Relaxed crystal structures

AgZn2AlS4 (I-42m), relaxed in r2SCAN:
{"group": "I-42m", "cell": {"a": 5.538, "c": 10.63}, "sites": [["Ag", "2a", 0, 0, 0], ["Zn", "4d", 0, 0.5, 0.25], ["Al", "2b", 0, 0, 0.5], ["S", "8i", 0.2292, 0.2292, 0.3711]]}

Zn3TeS2 (Cmc21), relaxed in r2SCAN:
{"group": "Cmc2_1", "cell": {"a": 11.934, "b": 6.866, "c": 6.52}, "sites": [["Te", "4a", 0, 0.3266, 0], ["S", "8b", 0.1715, 0.8387, -0.0019], ["Zn", "4a", 0, 0.3012, 0.4007], ["Zn", "8b", 0.1809, 0.8458, 0.3594]]}
